Relaxed structures: Pm-3m Cu3Au(111) on Im-3m W(111)

3 cells of Cu3Au(111) on 4 of W(111), with [11-2] along [10-1]; the film is strained by −2.1% and −2.1% in the plane and +1.6% along its normal. The learned potential PET-MAD placed the film on the substrate, for up to three pairs of terminations. DFT then relaxed up to 6 Å on each side of the interface, with the rest of the substrate held and the rest of the film rigid, and the same atoms of each slab alone.

The interface (18 Au, 54 Cu and 52 W atoms), relaxed in r2SCAN+rVV10:
124
Lattice="8.9346 0 0 -4.4673 7.7376 0 0 0 38.4" pbc="T T F"
W -2.229 3.865 7.37
W 2.238 3.865 7.37
W -4.463 7.734 7.37
W 0.005 7.734 7.37
W 2.24 1.286 8.1
W 6.708 1.286 8.1
W 0.007 5.154 8.1
W 4.474 5.154 8.1
W 0.004 2.573 8.887
W 4.471 2.573 8.887
W -2.229 6.442 8.887
W 2.238 6.442 8.887
W -2.23 3.867 9.857
W 2.238 3.867 9.857
W -4.463 7.735 9.857
W 0.004 7.735 9.857
W 2.237 1.288 10.773
W 6.704 1.288 10.773
W 0.003 5.157 10.773
W 4.47 5.157 10.773
W 0.002 2.579 11.683
W 4.469 2.579 11.683
W -2.232 6.447 11.683
W 2.235 6.447 11.683
W 0 0 12.606
W 4.467 0 12.606
W -2.234 3.869 12.606
W 2.234 3.869 12.606
W 2.236 1.289 13.53
W 6.707 1.289 13.531
W 0.004 5.155 13.531
W 4.471 5.156 13.542
W 0.002 2.577 14.427
W 4.47 2.586 14.432
W -2.237 6.445 14.432
W 2.241 6.442 14.432
W 4.47 0 15.324
W 8.932 0.002 15.36
W -2.229 3.87 15.362
W 2.234 3.865 15.362
W 2.244 1.285 16.257
W 6.713 1.286 16.253
W 4.478 5.15 16.298
W 0.009 5.154 16.251
W 0 2.58 17.198
W 4.478 2.575 17.194
W 2.225 6.44 17.195
W -2.235 6.462 17.194
W 4.464 0.001 17.879
W 8.903 0.006 17.926
W 2.234 3.847 17.93
W -2.224 3.899 17.933
Cu 2.229 1.203 18.945
Cu 6.624 1.347 18.946
Cu 0.079 5.207 18.946
Au 4.465 5.175 19.3
Cu 4.272 2.583 19.807
Cu -2.122 6.302 19.815
Cu 2.306 6.642 19.805
Au -0.003 2.602 19.951
Au 4.465 0.029 20.417
Cu 6.486 3.587 20.369
Cu 2.078 4.225 20.369
Cu -4.099 7.726 20.366
Au 7.432 0.017 22.143
Au 2.976 2.559 22.132
Au -1.464 5.166 22.152
Cu 0.728 1.341 22.32
Cu 5.258 1.379 22.336
Cu -1.434 2.573 22.304
Cu 0.718 3.828 22.319
Cu 5.154 3.917 22.311
Cu 3.049 5.189 22.312
Cu 0.806 6.366 22.306
Cu 5.205 6.379 22.296
Cu -1.59 7.732 22.325
Cu 5.973 0.006 24.423
Cu 3.725 1.301 24.416
Cu 8.186 1.284 24.434
Cu 1.511 2.582 24.434
Cu -0.742 3.889 24.441
Cu 3.724 3.857 24.43
Cu -2.959 5.168 24.43
Cu -0.738 6.449 24.416
Cu 3.723 6.462 24.427
Au 1.483 0.006 24.472
Au 5.971 2.597 24.469
Au 1.503 5.155 24.465
Cu 0.005 0.001 26.617
Au 4.471 0.001 26.624
Cu 2.236 1.287 26.619
Cu 6.702 1.294 26.619
Au 0.004 2.58 26.624
Cu 4.472 2.58 26.617
Cu -2.232 3.867 26.619
Cu 2.235 3.873 26.619
Cu 0.005 5.16 26.617
Au 4.471 5.159 26.624
Cu 2.236 6.446 26.619
Cu -2.232 6.452 26.619
Cu 2.968 0 28.796
Au 7.449 0 28.768
Cu 0.752 1.282 28.798
Cu 5.219 1.3 28.797
Au 2.981 2.579 28.768
Cu 7.435 2.579 28.796
Cu 0.752 3.88 28.797
Cu 5.219 3.862 28.798
Au -1.486 5.159 28.768
Cu 2.968 5.158 28.796
Cu 0.752 6.441 28.798
Cu -3.715 6.459 28.797
Cu 5.924 0.001 30.918
Cu -0.726 1.318 30.918
Cu 3.744 1.261 30.918
Cu 1.457 2.58 30.918
Cu -0.724 3.84 30.918
Cu 3.742 3.897 30.918
Cu 5.924 5.159 30.918
Cu 3.744 6.419 30.918
Cu -0.726 6.476 30.918
Au 1.492 0.001 31.056
Au 5.96 2.58 31.056
Au 1.492 5.159 31.056

The strained slab of Pm-3m Cu3Au(111) alone (18 Au and 54 Cu atoms), relaxed in r2SCAN+rVV10:
72
Lattice="8.9346 0 0 -4.4673 7.7376 0 0 0 25.6" pbc="T T F"
Au 4.493 0.02 7.274
Au 0.026 2.599 7.274
Au 4.493 5.178 7.273
Cu 0.059 0.021 7.381
Cu 2.242 1.279 7.382
Cu 6.712 1.339 7.381
Cu 4.526 2.6 7.381
Cu -2.225 3.858 7.383
Cu 2.244 3.918 7.381
Cu 0.059 5.179 7.382
Cu 2.242 6.437 7.382
Cu -2.223 6.497 7.381
Cu 3.001 0.005 9.511
Au 7.463 0.006 9.54
Cu 0.758 1.299 9.511
Cu 5.226 1.29 9.509
Cu -1.467 2.584 9.511
Au 2.995 2.585 9.54
Cu 0.759 3.869 9.509
Cu 5.226 3.879 9.511
Au -1.472 5.164 9.541
Cu 3.001 5.163 9.511
Cu -3.709 6.448 9.509
Cu 0.758 6.458 9.512
Au 1.507 0.008 11.69
Cu 5.968 0.006 11.703
Cu -0.727 1.298 11.704
Cu 3.742 1.292 11.703
Cu 1.501 2.585 11.703
Au 5.974 2.588 11.69
Cu -0.726 3.87 11.703
Cu 3.741 3.877 11.703
Cu -2.966 5.165 11.703
Au 1.507 5.167 11.69
Cu 3.742 6.45 11.703
Cu -0.727 6.457 11.704
Cu 0.015 0.005 13.879
Au 4.482 0.004 13.886
Cu 2.247 1.291 13.881
Cu 6.713 1.297 13.881
Au 0.015 2.584 13.886
Cu 4.483 2.584 13.879
Cu -2.221 3.87 13.881
Cu 2.246 3.876 13.881
Cu 0.016 5.163 13.879
Au 4.482 5.163 13.886
Cu 2.247 6.45 13.881
Cu -2.221 6.456 13.881
Au 7.459 0.004 16.03
Au 2.992 2.583 16.03
Au -1.475 5.162 16.03
Cu 2.979 0.004 16.058
Cu 0.763 1.286 16.061
Cu 5.23 1.304 16.059
Cu -1.488 2.583 16.058
Cu 0.763 3.884 16.059
Cu 5.23 3.865 16.061
Cu 2.979 5.162 16.058
Cu 0.763 6.445 16.061
Cu -3.704 6.463 16.059
Cu 5.935 0.005 18.18
Cu -0.715 1.322 18.181
Cu 3.755 1.265 18.18
Cu 1.468 2.584 18.18
Cu -0.713 3.844 18.18
Cu 3.752 3.901 18.181
Cu 5.935 5.163 18.18
Cu 3.754 6.423 18.18
Cu -0.715 6.48 18.181
Au 1.503 0.005 18.318
Au 5.971 2.584 18.318
Au 1.503 5.163 18.318
